Relaxed structures from a DFT study of the reaction SiHCl2* → SiCl2* + H* (decomposition of an adsorbed fragment; the group's H moves to a surface Ge atom that is two bonds from its site, and its Si atom bonds to a surface Ge atom that is three or more bonds from its site) at the two atoms of one dimer (Ge-SiHCl2 and Ge-H) on otherwise clean Si(001)-2×1, with its top layer of Ge

They can include metastable forms and reference structures, such as a clean host or a free molecule. Learned potentials proposed many of the starting structures, and made any amorphous part.

A slab (Cl2Ge16H34Si97), relaxed in r2SCAN+rVV10 with the first 64 atoms held:
149
Lattice="15.3748 0 0 0 15.3748 0 0 0 25" pbc="T T F"
H 1.922 0.789 6
H 5.766 0.789 6
H 9.609 0.789 6
H 13.453 0.789 6
H 1.922 3.055 6
H 5.766 3.055 6
H 9.609 3.055 6
H 13.453 3.055 6
H 1.922 4.633 6
H 5.766 4.633 6
H 9.609 4.633 6
H 13.453 4.633 6
H 1.922 6.899 6
H 5.766 6.899 6
H 9.609 6.899 6
H 13.453 6.899 6
H 1.922 8.476 6
H 5.766 8.476 6
H 9.609 8.476 6
H 13.453 8.476 6
H 1.922 10.742 6
H 5.766 10.742 6
H 9.609 10.742 6
H 13.453 10.742 6
H 1.922 12.32 6
H 5.766 12.32 6
H 9.609 12.32 6
H 13.453 12.32 6
H 1.922 14.586 6
H 5.766 14.586 6
H 9.609 14.586 6
H 13.453 14.586 6
Si 1.922 1.922 6.968
Si 5.766 1.922 6.968
Si 9.609 1.922 6.968
Si 13.453 1.922 6.968
Si 1.922 5.766 6.968
Si 5.766 5.766 6.968
Si 9.609 5.766 6.968
Si 13.453 5.766 6.968
Si 1.922 9.609 6.968
Si 5.766 9.609 6.968
Si 9.609 9.609 6.968
Si 13.453 9.609 6.968
Si 1.922 13.453 6.968
Si 5.766 13.453 6.968
Si 9.609 13.453 6.968
Si 13.453 13.453 6.968
Si 0 1.922 8.327
Si 3.844 1.922 8.327
Si 7.687 1.922 8.327
Si 11.531 1.922 8.327
Si 0 5.766 8.327
Si 3.844 5.766 8.327
Si 7.687 5.766 8.327
Si 11.531 5.766 8.327
Si 0 9.609 8.327
Si 3.844 9.609 8.327
Si 7.687 9.609 8.327
Si 11.531 9.609 8.327
Si 0 13.453 8.327
Si 3.844 13.453 8.327
Si 7.687 13.453 8.327
Si 11.531 13.453 8.327
Si 3.868 0.005 9.693
Si 7.643 0 9.699
Si 11.523 0.006 9.697
Si 15.326 0.004 9.678
Si 3.891 3.836 9.678
Si 7.678 3.835 9.684
Si 11.593 3.83 9.675
Si 15.362 3.842 9.687
Si 3.862 7.692 9.677
Si 7.654 7.695 9.687
Si 11.573 7.702 9.663
Si 15.342 7.687 9.677
Si 3.887 11.528 9.689
Si 7.65 11.529 9.679
Si 11.549 11.525 9.696
Si 15.352 11.531 9.683
Si 9.649 3.8 10.945
Si 9.634 7.7 10.939
Si 1.899 0.002 10.96
Si 9.579 0.036 11.021
Si 1.947 3.841 10.965
Si 1.91 7.68 10.964
Si 1.933 11.529 10.966
Si 9.584 11.513 10.983
Si 5.752 0.02 11.146
Si 13.425 0.026 11.103
Si 5.781 3.823 11.106
Si 13.478 3.845 11.121
Si 5.744 7.689 11.105
Si 13.45 7.675 11.099
Si 5.78 11.529 11.134
Si 13.456 11.53 11.112
Si 9.723 5.751 12.173
Si 1.907 1.918 12.301
Si 1.943 5.761 12.306
Si 1.914 9.604 12.297
Si 9.539 9.594 12.335
Si 9.526 13.44 12.3
Si 1.914 13.455 12.295
Si 9.544 1.952 12.405
Si 13.425 1.928 12.528
Si 5.761 5.756 12.459
Si 13.456 5.769 12.51
Si 5.743 9.591 12.53
Si 13.478 9.599 12.489
Si 5.751 13.461 12.522
Si 13.484 13.471 12.476
Si 5.784 1.942 12.57
Si 7.859 5.748 13.499
Si 11.449 5.657 13.746
Si 11.468 9.532 13.739
Si 11.476 13.549 13.72
Si 0.053 1.788 13.788
Si 3.756 2.052 13.792
Si 11.446 2.137 13.841
Si 3.797 5.621 13.798
Si 0.078 5.893 13.776
Si 0.076 9.461 13.8
Si 3.749 9.728 13.795
Si 3.754 13.326 13.792
Si 0.073 13.589 13.796
Si 7.731 13.584 13.814
Si 7.742 1.937 13.949
Si 7.713 9.526 13.864
Ge 2.898 0.005 14.606
Ge 10.474 0.14 14.646
Ge 0.918 3.838 14.586
Ge 2.922 7.663 14.611
Ge 0.919 11.525 14.595
Ge 10.655 11.552 14.625
Ge 8.44 4.017 15.037
Ge 8.36 7.506 15.037
Ge 10.849 7.597 14.991
Ge 8.191 11.566 15.014
Ge 0.513 0.006 15.411
Ge 8.115 0.014 15.43
Ge 3.29 3.835 15.403
Ge 10.996 3.939 15.409
Ge 0.531 7.665 15.413
Ge 3.299 11.529 15.402
H 11.416 7.659 16.417
H 7.939 11.576 16.526
Si 7.742 5.757 16.629
Cl 5.716 5.907 17.044
Cl 8.727 5.81 18.441

A slab (Cl2Ge16H34Si97), relaxed in r2SCAN+rVV10 with the first 64 atoms held:
149
Lattice="15.3748 0 0 0 15.3748 0 0 0 25" pbc="T T F"
H 1.922 0.789 6
H 5.766 0.789 6
H 9.609 0.789 6
H 13.453 0.789 6
H 1.922 3.055 6
H 5.766 3.055 6
H 9.609 3.055 6
H 13.453 3.055 6
H 1.922 4.633 6
H 5.766 4.633 6
H 9.609 4.633 6
H 13.453 4.633 6
H 1.922 6.899 6
H 5.766 6.899 6
H 9.609 6.899 6
H 13.453 6.899 6
H 1.922 8.476 6
H 5.766 8.476 6
H 9.609 8.476 6
H 13.453 8.476 6
H 1.922 10.742 6
H 5.766 10.742 6
H 9.609 10.742 6
H 13.453 10.742 6
H 1.922 12.32 6
H 5.766 12.32 6
H 9.609 12.32 6
H 13.453 12.32 6
H 1.922 14.586 6
H 5.766 14.586 6
H 9.609 14.586 6
H 13.453 14.586 6
Si 1.922 1.922 6.968
Si 5.766 1.922 6.968
Si 9.609 1.922 6.968
Si 13.453 1.922 6.968
Si 1.922 5.766 6.968
Si 5.766 5.766 6.968
Si 9.609 5.766 6.968
Si 13.453 5.766 6.968
Si 1.922 9.609 6.968
Si 5.766 9.609 6.968
Si 9.609 9.609 6.968
Si 13.453 9.609 6.968
Si 1.922 13.453 6.968
Si 5.766 13.453 6.968
Si 9.609 13.453 6.968
Si 13.453 13.453 6.968
Si 0 1.922 8.327
Si 3.844 1.922 8.327
Si 7.687 1.922 8.327
Si 11.531 1.922 8.327
Si 0 5.766 8.327
Si 3.844 5.766 8.327
Si 7.687 5.766 8.327
Si 11.531 5.766 8.327
Si 0 9.609 8.327
Si 3.844 9.609 8.327
Si 7.687 9.609 8.327
Si 11.531 9.609 8.327
Si 0 13.453 8.327
Si 3.844 13.453 8.327
Si 7.687 13.453 8.327
Si 11.531 13.453 8.327
Si 3.89 3.846 9.688
Si 7.661 3.845 9.682
Si 11.561 3.848 9.695
Si 15.353 3.844 9.684
Si 3.855 7.683 9.676
Si 7.649 7.683 9.68
Si 11.57 7.671 9.665
Si 15.335 7.687 9.679
Si 3.893 11.538 9.679
Si 7.679 11.539 9.682
Si 11.597 11.544 9.672
Si 15.366 11.533 9.685
Si 3.861 15.369 9.692
Si 7.637 15.373 9.698
Si 11.519 15.373 9.704
Si 15.32 15.371 9.68
Si 9.619 7.679 10.93
Si 9.652 11.573 10.938
Si 1.894 -0.002 10.961
Si 1.936 3.846 10.965
Si 9.6 3.865 10.984
Si 1.905 7.694 10.965
Si 1.949 11.534 10.964
Si 9.56 15.341 11.026
Si 5.788 3.845 11.13
Si 13.464 3.845 11.121
Si 5.741 7.691 11.097
Si 13.445 7.692 11.107
Si 5.784 11.548 11.107
Si 13.484 11.528 11.117
Si 5.746 15.347 11.141
Si 13.422 15.355 11.111
Si 9.729 9.623 12.168
Si 1.918 1.922 12.295
Si 9.596 1.942 12.312
Si 1.918 5.77 12.298
Si 9.598 5.788 12.325
Si 1.943 9.614 12.305
Si 1.91 13.456 12.302
Si 9.556 13.419 12.398
Si 5.741 1.91 12.512
Si 13.479 1.906 12.493
Si 5.74 5.786 12.516
Si 13.465 5.773 12.508
Si 5.764 9.615 12.464
Si 13.457 9.606 12.508
Si 13.429 13.443 12.523
Si 5.786 13.429 12.571
Si 7.868 9.621 13.498
Si 11.453 9.72 13.746
Si 7.722 1.728 13.803
Si 0.079 1.787 13.796
Si 11.478 1.892 13.75
Si 3.754 2.048 13.797
Si 3.754 5.65 13.797
Si 11.453 5.792 13.764
Si 0.076 5.906 13.798
Si 7.717 5.896 13.832
Si 0.078 9.479 13.776
Si 3.797 9.755 13.797
Si 11.455 13.234 13.836
Si 3.759 13.321 13.793
Si 0.055 13.582 13.787
Si 7.754 13.419 13.937
Ge 0.93 3.847 14.598
Ge 2.922 7.713 14.611
Ge 0.918 11.532 14.586
Ge 10.565 15.256 14.637
Ge 2.899 15.367 14.606
Ge 8.445 3.797 14.651
Ge 10.912 3.83 15.009
Ge 10.913 7.76 14.983
Ge 8.424 7.877 15.038
Ge 8.463 11.346 15.039
Ge 3.312 3.848 15.406
Ge 0.533 7.704 15.41
Ge 11.019 11.434 15.421
Ge 3.292 11.539 15.404
Ge 8.192 15.324 15.422
Ge 0.516 15.367 15.409
H 11.445 7.752 16.424
H 11.272 3.822 16.497
Si 7.747 9.608 16.632
Cl 5.716 9.435 17.013
Cl 8.702 9.556 18.459

A slab (Cl2Ge16H34Si97), relaxed in r2SCAN+rVV10 with the first 64 atoms held:
149
Lattice="15.3748 0 0 0 15.3748 0 0 0 25" pbc="T T F"
H 1.922 0.789 6
H 5.766 0.789 6
H 9.609 0.789 6
H 13.453 0.789 6
H 1.922 3.055 6
H 5.766 3.055 6
H 9.609 3.055 6
H 13.453 3.055 6
H 1.922 4.633 6
H 5.766 4.633 6
H 9.609 4.633 6
H 13.453 4.633 6
H 1.922 6.899 6
H 5.766 6.899 6
H 9.609 6.899 6
H 13.453 6.899 6
H 1.922 8.476 6
H 5.766 8.476 6
H 9.609 8.476 6
H 13.453 8.476 6
H 1.922 10.742 6
H 5.766 10.742 6
H 9.609 10.742 6
H 13.453 10.742 6
H 1.922 12.32 6
H 5.766 12.32 6
H 9.609 12.32 6
H 13.453 12.32 6
H 1.922 14.586 6
H 5.766 14.586 6
H 9.609 14.586 6
H 13.453 14.586 6
Si 1.922 1.922 6.968
Si 5.766 1.922 6.968
Si 9.609 1.922 6.968
Si 13.453 1.922 6.968
Si 1.922 5.766 6.968
Si 5.766 5.766 6.968
Si 9.609 5.766 6.968
Si 13.453 5.766 6.968
Si 1.922 9.609 6.968
Si 5.766 9.609 6.968
Si 9.609 9.609 6.968
Si 13.453 9.609 6.968
Si 1.922 13.453 6.968
Si 5.766 13.453 6.968
Si 9.609 13.453 6.968
Si 13.453 13.453 6.968
Si 0 1.922 8.327
Si 3.844 1.922 8.327
Si 7.687 1.922 8.327
Si 11.531 1.922 8.327
Si 0 5.766 8.327
Si 3.844 5.766 8.327
Si 7.687 5.766 8.327
Si 11.531 5.766 8.327
Si 0 9.609 8.327
Si 3.844 9.609 8.327
Si 7.687 9.609 8.327
Si 11.531 9.609 8.327
Si 0 13.453 8.327
Si 3.844 13.453 8.327
Si 7.687 13.453 8.327
Si 11.531 13.453 8.327
Si 7.636 -0.001 9.695
Si 15.32 0.001 9.684
Si 3.893 3.846 9.692
Si 7.67 3.843 9.69
Si 11.561 3.849 9.701
Si 15.35 3.845 9.69
Si 3.857 7.681 9.68
Si 7.645 7.684 9.679
Si 11.567 7.673 9.665
Si 15.333 7.684 9.682
Si 3.889 11.538 9.678
Si 7.669 11.536 9.674
Si 11.594 11.544 9.667
Si 15.366 11.534 9.682
Si 3.864 15.372 9.696
Si 11.525 15.371 9.696
Si 9.615 7.652 10.925
Si 9.642 11.56 10.922
Si 1.895 0.006 10.963
Si 1.938 3.849 10.967
Si 9.606 3.854 11.001
Si 1.905 7.691 10.966
Si 1.946 11.537 10.965
Si 9.57 15.354 11.004
Si 13.419 0.006 11.116
Si 5.793 3.846 11.135
Si 13.463 3.849 11.132
Si 5.743 7.678 11.105
Si 13.441 7.672 11.111
Si 13.48 11.535 11.109
Si 5.78 11.55 11.105
Si 5.751 15.365 11.148
Si 9.711 9.608 12.148
Si 1.916 1.926 12.302
Si 9.597 1.916 12.326
Si 1.914 5.77 12.305
Si 9.6 5.785 12.341
Si 1.946 9.615 12.302
Si 9.54 13.419 12.344
Si 1.909 13.461 12.3
Si 5.762 1.924 12.534
Si 13.443 1.92 12.525
Si 5.757 5.777 12.537
Si 13.429 5.766 12.538
Si 5.752 9.612 12.456
Si 13.492 9.606 12.483
Si 13.449 13.457 12.506
Si 5.777 13.439 12.561
Si 7.855 9.61 13.49
Si 11.475 9.602 13.69
Si 0.068 1.797 13.796
Si 7.753 1.788 13.826
Si 3.76 2.058 13.801
Si 11.451 2.053 13.819
Si 3.757 5.644 13.801
Si 11.417 5.683 13.816
Si 0.064 5.902 13.797
Si 0.091 9.477 13.782
Si 3.792 9.751 13.799
Si 3.755 13.33 13.792
Si 11.435 13.409 13.765
Si 0.059 13.591 13.793
Si 7.738 5.847 13.865
Si 7.755 13.483 13.91
Ge 2.9 0.005 14.608
Ge 10.53 0.036 14.648
Ge 0.926 3.85 14.607
Ge 2.921 7.705 14.612
Ge 0.921 11.537 14.586
Ge 8.673 3.809 14.677
Ge 10.915 7.699 14.986
Ge 8.427 7.868 15.022
Ge 8.325 11.371 15.027
Ge 10.825 11.466 15.016
Ge 0.515 0.005 15.41
Ge 3.308 3.851 15.415
Ge 11.055 3.862 15.419
Ge 0.532 7.696 15.41
Ge 3.293 11.543 15.402
Ge 8.163 15.358 15.445
H 11.443 7.779 16.426
H 11.411 11.453 16.434
Si 7.784 9.584 16.633
Cl 5.765 9.46 17.064
Cl 8.795 9.607 18.427
